Relaxed structures: CuZn(110) on Ti-ended Ti2AlC(0001) (211 MAX structure)

The metal film is strained to fit the substrate, and the learned potential PET-MAD placed it. DFT then relaxed the substrate's upper half and the film's two nearest planes, with the rest of the film rigid.

The strained film alone (28 Cu and 28 Zn atoms), relaxed in r2SCAN+rVV10:
56
Lattice="-4.5741 2.6409 0 -6.0988 -15.8452 0 0 0 30.7761" pbc="T T F"
Zn -9.155 -13.637 19.129
Zn -9.524 -10.624 19.141
Zn -5.476 -10.177 19.131
Zn -5.751 -7.308 19.11
Zn -6.336 -4.148 19.148
Zn -2.215 -3.759 19.11
Zn -2.579 -0.802 19.139
Cu -3.467 -8.634 19.238
Cu -6.845 -14.908 19.274
Cu -7.253 -11.983 19.263
Cu -7.753 -8.808 19.272
Cu -4.053 -5.464 19.278
Cu -4.509 -2.426 19.252
Cu -4.866 0.483 19.27
Cu -6.061 -5.742 21.129
Zn -7.067 -13.428 21.223
Cu -9.36 -12.119 21.184
Cu -5.225 -11.721 21.157
Zn -7.518 -10.412 21.161
Cu -5.689 -8.702 21.212
Zn -7.967 -7.373 21.234
Zn -3.778 -7.04 21.172
Zn -4.283 -3.961 21.196
Cu -6.563 -2.63 21.173
Cu -2.376 -2.315 21.189
Zn -4.662 -0.983 21.22
Zn -0.538 -0.607 21.185
Cu -2.817 0.721 21.176
Cu -6.866 -14.937 23.165
Zn -9.153 -13.617 23.165
Cu -7.302 -11.919 23.165
Zn -9.589 -10.599 23.165
Zn -5.45 -10.221 23.165
Cu -7.737 -8.901 23.165
Cu -3.599 -8.524 23.165
Zn -5.886 -7.203 23.165
Cu -4.035 -5.505 23.165
Zn -6.322 -4.185 23.165
Zn -2.183 -3.808 23.165
Cu -4.47 -2.487 23.165
Zn -2.619 -0.79 23.165
Cu -4.906 0.531 23.165
Zn -7.084 -13.428 25.22
Cu -9.371 -12.108 25.22
Cu -5.232 -11.73 25.22
Zn -7.52 -10.41 25.22
Cu -5.668 -8.712 25.22
Zn -7.955 -7.392 25.22
Zn -3.817 -7.015 25.22
Cu -6.104 -5.694 25.22
Zn -4.252 -3.996 25.22
Cu -6.539 -2.676 25.22
Cu -2.401 -2.299 25.22
Zn -4.688 -0.978 25.22
Zn -0.549 -0.601 25.22
Cu -2.837 0.719 25.22

The substrate's slab alone (22 Al, 22 C and 44 Ti atoms), relaxed in r2SCAN+rVV10:
88
Lattice="-4.5741 2.6409 0 -6.0988 -15.8452 0 0 0 30.7761" pbc="T T F"
Al -6.099 -14.085 5.5
Al -7.624 -11.444 5.5
Al -4.574 -11.444 5.5
Al -6.099 -8.803 5.5
Al -7.624 -6.162 5.5
Al -4.574 -6.162 5.5
Al -6.099 -3.521 5.5
Al -3.05 -3.521 5.5
Al -4.574 -0.88 5.5
Al -1.525 -0.88 5.5
Al -3.05 1.76 5.5
Ti -9.149 -12.324 7.73
Ti -6.099 -12.324 7.73
Ti -7.624 -9.683 7.73
Ti -4.575 -9.683 7.73
Ti -6.099 -7.043 7.73
Ti -3.05 -7.043 7.73
Ti -4.575 -4.402 7.73
Ti -6.099 -1.761 7.73
Ti -3.05 -1.761 7.73
Ti -4.575 0.88 7.73
Ti -1.525 0.88 7.73
C -7.624 -13.205 8.892
C -9.149 -10.564 8.892
C -6.099 -10.564 8.892
C -7.624 -7.923 8.892
C -4.574 -7.923 8.892
C -6.099 -5.282 8.892
C -3.05 -5.282 8.892
C -4.575 -2.641 8.892
C -1.525 -2.641 8.892
C -3.05 0 8.892
C 0 0 8.892
Ti -6.099 -14.085 10.03
Ti -7.624 -11.444 10.03
Ti -4.574 -11.444 10.03
Ti -6.099 -8.803 10.03
Ti -7.624 -6.162 10.03
Ti -4.574 -6.162 10.03
Ti -6.099 -3.521 10.03
Ti -3.049 -3.521 10.03
Ti -4.574 -0.88 10.03
Ti -1.525 -0.88 10.03
Ti -3.049 1.761 10.03
Al -9.148 -12.324 12.305
Al -6.099 -12.324 12.305
Al -7.623 -9.683 12.305
Al -4.574 -9.683 12.305
Al -6.099 -7.042 12.305
Al -3.049 -7.042 12.305
Al -4.574 -4.401 12.305
Al -6.099 -1.761 12.305
Al -3.049 -1.761 12.305
Al -4.574 0.88 12.305
Al -1.525 0.88 12.305
Ti -6.1 -14.084 14.572
Ti -7.624 -11.443 14.572
Ti -4.575 -11.443 14.572
Ti -6.099 -8.802 14.572
Ti -7.624 -6.161 14.572
Ti -4.575 -6.161 14.572
Ti -6.099 -3.52 14.572
Ti -3.05 -3.52 14.572
Ti -4.575 -0.88 14.572
Ti -1.525 -0.88 14.572
Ti -3.05 1.761 14.572
C -7.624 -13.204 15.747
C -9.149 -10.563 15.747
C -6.099 -10.563 15.747
C -7.624 -7.922 15.747
C -4.575 -7.922 15.747
C -6.099 -5.281 15.747
C -3.05 -5.281 15.747
C -4.575 -2.641 15.747
C -1.525 -2.641 15.747
C -3.05 0 15.747
C -0.001 0 15.747
Ti -9.149 -12.324 16.864
Ti -6.099 -12.324 16.864
Ti -7.624 -9.683 16.864
Ti -4.575 -9.683 16.864
Ti -6.099 -7.042 16.864
Ti -3.05 -7.042 16.864
Ti -4.575 -4.401 16.864
Ti -6.099 -1.761 16.864
Ti -3.05 -1.761 16.864
Ti -4.575 0.88 16.864
Ti -1.525 0.88 16.864

The strained film alone (28 Cu and 28 Zn atoms), relaxed in r2SCAN+rVV10:
56
Lattice="-4.5741 2.6409 0 -6.0988 -15.8452 0 0 0 30.7761" pbc="T T F"
Zn -9.069 -14.019 19.207
Zn -9.504 -11.001 19.207
Zn -5.366 -10.624 19.207
Zn -5.801 -7.606 19.207
Zn -6.237 -4.587 19.207
Zn -2.099 -4.21 19.207
Zn -2.534 -1.192 19.207
Cu -6.781 -15.34 19.353
Cu -7.217 -12.322 19.353
Cu -7.653 -9.303 19.353
Cu -3.514 -8.926 19.353
Cu -3.95 -5.908 19.353
Cu -4.385 -2.89 19.353
Cu -4.821 0.128 19.353
Zn -7 -13.83 21.281
Cu -9.287 -12.509 21.251
Cu -5.148 -12.132 21.251
Zn -7.435 -10.812 21.281
Cu -5.584 -9.114 21.251
Zn -7.871 -7.794 21.281
Zn -3.732 -7.417 21.281
Cu -6.02 -6.096 21.251
Zn -4.168 -4.399 21.281
Cu -6.455 -3.078 21.251
Cu -2.317 -2.701 21.251
Zn -4.604 -1.38 21.281
Zn -0.465 -1.003 21.281
Cu -2.752 0.318 21.251
Cu -6.78 -15.338 23.242
Zn -9.068 -14.017 23.242
Cu -7.216 -12.32 23.242
Zn -9.503 -10.999 23.242
Zn -5.365 -10.622 23.242
Cu -7.652 -9.301 23.242
Cu -3.513 -8.924 23.242
Zn -5.8 -7.604 23.242
Cu -3.949 -5.906 23.242
Zn -6.236 -4.586 23.242
Zn -2.097 -4.208 23.242
Cu -4.384 -2.888 23.242
Zn -2.533 -1.19 23.242
Cu -4.82 0.13 23.242
Zn -6.998 -13.829 25.297
Cu -9.285 -12.508 25.297
Cu -5.147 -12.131 25.297
Zn -7.434 -10.811 25.297
Cu -5.582 -9.113 25.297
Zn -7.87 -7.792 25.297
Zn -3.731 -7.415 25.297
Cu -6.018 -6.095 25.297
Zn -4.167 -4.397 25.297
Cu -6.454 -3.077 25.297
Cu -2.315 -2.699 25.297
Zn -4.602 -1.379 25.297
Zn -0.464 -1.002 25.297
Cu -2.751 0.319 25.297
